Relaxed surfaces of ThOs2P2 (P3221)

Miller indices refer to the conventional cell with roughly a = 6.7 Å, c = 7.1 Å. A slab's termination, or an adsorbate's site, needn't be the most stable one. Unless it was free, the lattice is the bulk crystal's, which may come from another functional.

A (10-11) slab (36 Os, 36 P and 18 Th atoms), relaxed in r2SCAN:
90
Lattice="6.607 0 0 0 18.3214 0 0 0 29.0252" pbc="T T F"
P 1.181 3.307 7.833
P 4.803 12.598 8.159
Os 3.017 4.335 8.747
Os 2.336 1.549 8.803
P 0.622 8.902 8.79
Os 5.554 10.615 8.794
P 3.851 18.033 8.813
P 4.877 5.591 8.911
P 1.368 14.719 9.005
Th 5.305 2.395 9.088
Th 2.115 11.52 9.138
Os 0.506 5.052 9.285
Os 3.653 14.135 9.316
Os 5.71 7.49 10.044
Os 2.391 16.616 10.146
Th 2.576 7.171 10.166
Th 5.841 16.438 10.22
P 1.431 0.404 10.599
P 4.717 9.549 10.616
Os 3.83 0.615 11.023
Os 0.496 9.804 10.995
Th 5.296 12.554 11.131
Th 1.948 3.353 11.246
Os 4.838 4.827 11.195
Os 1.51 14.024 11.264
P 0.187 5.964 11.464
P 3.517 15.103 11.494
P 4.811 2.624 11.904
P 1.469 11.823 11.905
Os 3.146 10.275 12.138
Os 6.472 1.067 12.191
P 1.57 8.704 12.758
P 4.866 17.849 12.809
P 3.593 5.327 13.063
Os 1.614 6.462 13.15
P 0.274 14.49 13.106
Th 5.261 8.018 13.203
Os 4.903 15.614 13.219
Th 1.952 17.144 13.202
P 4.72 11.024 13.611
Os 3.8 1.521 13.746
P 1.413 1.814 13.684
Os 0.483 10.673 13.715
Os 2.339 3.875 14.513
Th 5.869 3.875 14.513
Th 2.585 13.036 14.513
Os 5.641 13.036 14.513
P 1.413 5.937 15.341
Os 3.8 6.229 15.28
Os 0.483 15.399 15.311
P 4.72 15.048 15.415
Th 1.952 8.928 15.823
Os 4.903 10.458 15.806
Th 5.261 18.054 15.822
Os 1.614 1.289 15.876
P 0.274 11.582 15.919
P 3.593 2.424 15.962
P 4.866 8.223 16.216
P 1.57 17.368 16.267
Os 6.472 6.684 16.834
Os 3.146 15.797 16.888
P 4.811 5.127 17.121
P 1.469 14.249 17.12
P 3.517 10.969 17.531
P 0.187 1.787 17.561
Os 4.838 2.924 17.83
Th 1.948 4.398 17.779
Os 1.51 12.048 17.761
Th 5.296 13.518 17.894
Os 3.83 7.135 18.002
Os 0.496 16.268 18.03
P 1.431 7.347 18.426
P 4.717 16.523 18.409
Th 5.841 9.634 18.805
Th 2.576 0.58 18.86
Os 2.391 9.456 18.88
Os 5.71 0.26 18.981
Os 0.506 2.699 19.74
Os 3.653 11.937 19.709
Th 5.305 5.356 19.937
Th 2.115 14.552 19.887
P 1.368 11.353 20.02
P 4.877 2.16 20.114
Os 2.336 6.202 20.222
P 3.851 8.039 20.212
Os 5.554 15.457 20.231
P 0.622 17.17 20.236
Os 3.017 3.416 20.278
P 4.803 13.474 20.867
P 1.181 4.444 21.192

A (10-11) slab (18 Os, 18 P and 9 Th atoms), relaxed in r2SCAN with the first 17 atoms held:
45
Lattice="6.607 0 0 3.3035 9.1607 0 0 0 28.5907" pbc="T T F"
P 4.824 2.605 11.844
Os 6.458 1.082 12.278
P 8.127 8.72 12.713
Os 8.333 6.513 13.124
P 3.661 5.315 13.152
Th 5.294 7.891 13.309
Os 3.772 1.506 13.657
P 1.426 1.808 13.719
Os 2.366 3.875 14.513
Th 5.929 3.875 14.513
P 8.033 5.943 15.306
Os 3.772 6.244 15.368
Th 8.598 9.02 15.716
Os 1.726 1.238 15.901
P 3.661 2.436 15.873
P 4.824 8.192 16.312
Os 6.458 6.669 16.747
P 7.798 3.33 7.837
Os 2.275 1.53 8.81
Os 3.026 4.334 8.761
P 7.163 8.909 8.768
Th 5.293 2.429 9.044
P 4.882 5.587 8.971
Os 7.123 5.063 9.296
Os 5.711 7.496 10.08
Th 9.21 7.22 10.156
P 1.428 0.415 10.674
Os 3.815 0.647 10.968
Th 1.967 3.37 11.267
Os 4.899 4.833 11.251
P 6.854 5.986 11.473
P 4.827 5.101 17.13
P 6.888 1.781 17.555
Os 4.908 2.902 17.721
Th 1.995 4.382 17.841
Os 3.822 7.095 18.064
P 8.026 7.396 18.296
Os 5.719 0.285 18.89
Th 2.589 0.483 18.863
Os 7.012 2.772 19.706
Th 5.38 5.382 19.919
P 4.719 2.232 19.99
Os 8.768 6.36 20.187
P 3.855 8.047 20.261
P 8.102 4.356 20.834

A (20-21) slab (48 Os, 48 P and 24 Th atoms), relaxed in r2SCAN with the first 54 atoms held:
120
Lattice="13.2139 0 0 3.3035 15.4097 0 0 0 26.2455" pbc="T T F"
Os 5.03 6.735 11.232
Os 11.637 6.735 11.232
P 8.127 10.847 11.324
P 14.734 10.847 11.324
Th 1.991 5.362 11.454
Th 8.598 5.362 11.454
P 4.729 13.291 11.634
P 11.336 13.291 11.634
Os 7.075 12.984 11.663
Os 13.682 12.984 11.663
Os 2.366 0.09 11.795
Th 5.929 0.09 11.795
Os 8.973 0.09 11.795
Th 12.536 0.09 11.795
Os 3.772 2.605 11.927
Os 10.379 2.605 11.927
P 1.426 2.298 11.955
P 8.033 2.298 11.955
Th 5.294 10.227 12.135
Th 11.901 10.227 12.135
P 4.824 4.742 12.265
P 11.431 4.742 12.265
Os 8.333 8.854 12.357
Os 14.94 8.854 12.357
P 3.661 7.715 12.731
P 10.268 7.715 12.731
Os 6.458 3.411 13.123
Os 13.065 3.411 13.123
P 6.965 14.516 13.514
P 13.571 14.516 13.514
Os 5.03 13.378 13.889
Os 11.637 13.378 13.889
P 4.824 2.079 13.98
P 11.431 2.079 13.98
Th 8.598 12.005 14.11
Th 15.205 12.005 14.11
Os 3.772 4.217 14.319
Os 10.379 4.217 14.319
P 1.426 4.524 14.291
P 8.033 4.524 14.291
Os 2.366 6.732 14.451
Th 5.929 6.732 14.451
Os 8.973 6.732 14.451
Th 12.536 6.732 14.451
P 8.033 8.941 14.611
P 14.64 8.941 14.611
Os 3.772 9.248 14.583
Os 10.379 9.248 14.583
Th 1.991 1.459 14.791
Th 8.598 1.459 14.791
P 4.824 11.385 14.922
P 11.431 11.385 14.922
Os 5.03 0.087 15.013
Os 11.637 0.087 15.013
P 5.284 7.314 7.55
P 0.426 1.381 8.273
P 7.009 1.33 8.4
P 2.104 4.595 8.661
P 8.088 4.56 8.693
P 11.517 6.681 8.824
Os 3.735 6.256 8.941
Os 5.225 0.126 8.954
Os 11.87 0.193 8.955
Os 6.746 6.273 9.091
P 11.399 11.041 9.094
P 4.788 11.055 9.139
Th 5.32 14.324 9.053
Th 11.97 14.324 9.066
Os 13.892 6.372 9.169
Os 5.683 8.895 9.196
Th 2.541 8.949 9.28
Th 9.215 8.939 9.348
Os 12.285 8.906 9.357
Os 7.037 11.266 9.426
Os 13.65 11.309 9.416
Th 5.191 3.714 9.475
P 8.089 13.394 9.483
P 14.726 13.444 9.482
Th 12.219 3.704 9.572
Os 1.863 2.494 9.692
Os 8.452 2.553 9.695
P 3.686 1.156 10.108
P 10.31 1.229 10.076
Os 3.175 12.145 10.391
Os 9.79 12.135 10.386
P 6.916 7.879 10.856
P 13.55 7.878 10.95
P 3.64 14.352 15.299
P 10.218 14.35 15.388
Os 6.482 10.094 15.851
Os 13.089 10.085 15.865
P 3.686 5.666 16.138
P 10.307 5.591 16.169
Os 1.856 4.335 16.551
Os 8.459 4.251 16.553
Th 12.224 3.119 16.674
Th 5.195 3.11 16.77
P 4.803 8.821 16.774
P 11.404 8.801 16.752
Os 3.73 10.937 16.824
Os 10.352 10.95 16.826
Th 12.505 13.285 16.905
Os 15.58 13.333 16.89
Th 5.853 13.285 16.962
Os 0.674 0.453 17.075
P 8.1 11.166 17.104
Os 8.999 13.322 17.051
Os 6.74 0.542 17.155
Th 2.034 7.936 17.19
Th 8.646 7.881 17.182
P 14.693 11.196 17.158
Os 3.735 0.571 17.304
Os 11.856 6.644 17.287
Os 5.236 6.677 17.297
P 11.513 0.148 17.418
P 2.099 2.231 17.584
P 8.09 2.247 17.556
P 7.015 5.467 17.855
P 13.635 5.466 17.959
P 8.581 14.904 18.692

A (01-11) slab (36 Os, 36 P and 18 Th atoms), relaxed in r2SCAN:
90
Lattice="6.607 0 0 0 18.3214 0 0 0 29.0252" pbc="T T F"
Os 5.486 2.178 7.946
Th 2.795 2.067 8.321
P 1.264 17.256 8.303
Th 5.493 5.104 8.402
P 4.588 8.079 8.392
Th 2.385 14.478 8.571
P 3.347 11.673 8.698
P 4.838 0.378 9.511
P 0.279 2.776 9.674
Os 1.578 4.531 9.677
Os 3.136 17.185 9.817
Os 0.51 0.456 9.946
Os 6.35 8.246 9.945
Os 3.649 9.643 9.904
P 1.331 9.807 9.855
Os 4.38 13.215 10.087
Os 3.783 6.76 10.217
P 4.793 15.572 10.236
Os 0.546 15.932 10.189
P 1.402 6.716 10.292
P 0.18 13.566 10.439
P 3.65 4.367 10.634
Os 1.854 11.923 10.598
Os 4.875 2.403 10.699
P 1.683 17.456 11.548
P 4.838 8.309 11.574
Th 5.384 11.245 11.97
Th 1.972 2.158 12.112
Th 5.956 5.437 12.253
Os 2.375 5.469 12.315
Th 2.614 14.531 12.262
Os 5.699 14.619 12.334
Th 5.28 17.722 12.445
Th 2.042 8.651 12.575
P 1.575 11.711 12.896
P 4.836 2.482 12.953
Os 5.158 8.248 13.808
Os 1.863 17.397 13.801
P 3.753 6.468 13.977
P 0.432 15.643 13.967
P 1.452 4.258 14.139
P 4.791 13.368 14.14
Os 3.825 4.1 14.391
Os 0.532 13.237 14.429
Os 6.508 2.643 14.513
Os 3.189 11.803 14.513
Os 3.825 1.185 14.635
Os 0.532 10.37 14.597
P 1.452 1.027 14.887
P 4.791 10.239 14.885
P 3.753 17.139 15.048
P 0.432 7.963 15.058
Os 1.863 6.209 15.224
Os 5.158 15.359 15.217
P 4.836 2.804 16.072
P 1.575 11.896 16.129
Th 2.042 14.956 16.45
Th 5.28 5.885 16.581
Os 5.699 8.988 16.692
Os 2.375 18.138 16.711
Th 2.614 9.076 16.763
Th 5.956 18.17 16.772
Th 1.972 3.127 16.913
Th 5.384 12.362 17.055
P 1.683 6.151 17.477
P 4.838 15.298 17.451
Os 4.875 2.882 18.327
P 3.65 0.919 18.392
Os 1.854 11.684 18.427
P 0.18 10.04 18.586
P 1.402 16.891 18.733
Os 0.546 7.675 18.836
P 4.793 8.034 18.789
Os 3.783 16.847 18.808
Os 4.38 10.392 18.939
Os 0.51 4.83 19.079
Os 3.649 13.964 19.122
Os 6.35 15.361 19.08
Os 3.136 6.422 19.208
P 1.331 13.8 19.171
Os 1.578 0.755 19.348
P 0.279 2.51 19.351
P 4.838 4.907 19.514
P 3.347 11.934 20.327
Th 2.385 9.129 20.454
Th 5.493 0.182 20.623
P 4.588 15.528 20.633
Th 2.795 3.218 20.704
P 1.264 6.351 20.722
Os 5.486 3.107 21.079

A (10-10) slab (12 Os, 12 P and 6 Th atoms), relaxed in r2SCAN with the first 12 atoms held:
30
Lattice="6.607 0 0 0 7.154 0 0 0 26.3924" pbc="T T F"
Os 2.366 2.385 11.57
Th 5.929 2.385 11.57
Os 6.458 5.962 11.57
P 1.426 0.274 12.241
Os 3.772 0 12.382
P 4.824 5.044 12.861
P 3.661 2.11 13.532
Th 1.991 4.769 13.844
Os 1.726 1.192 14.302
Os 5.03 3.577 14.56
Th 5.294 0 15.018
P 0.358 2.659 15.33
P 0.433 2.163 7.743
Th 5.686 4.756 8.481
Os 5.209 1.332 8.763
Os 1.704 3.65 8.873
Th 2.035 0.142 9.355
P 3.686 2.729 9.572
P 4.829 6.918 10.282
Os 3.833 4.78 10.762
P 1.459 4.532 10.889
P 1.581 6.838 15.978
Os 0.461 4.744 16.426
P 4.691 4.437 16.701
Os 5.534 2.236 17.119
Th 2.408 2.249 17.333
Os 3.078 5.923 17.372
Os 0.4 0.004 17.87
P 4.713 0.299 18.048
P 1.262 5.071 18.6
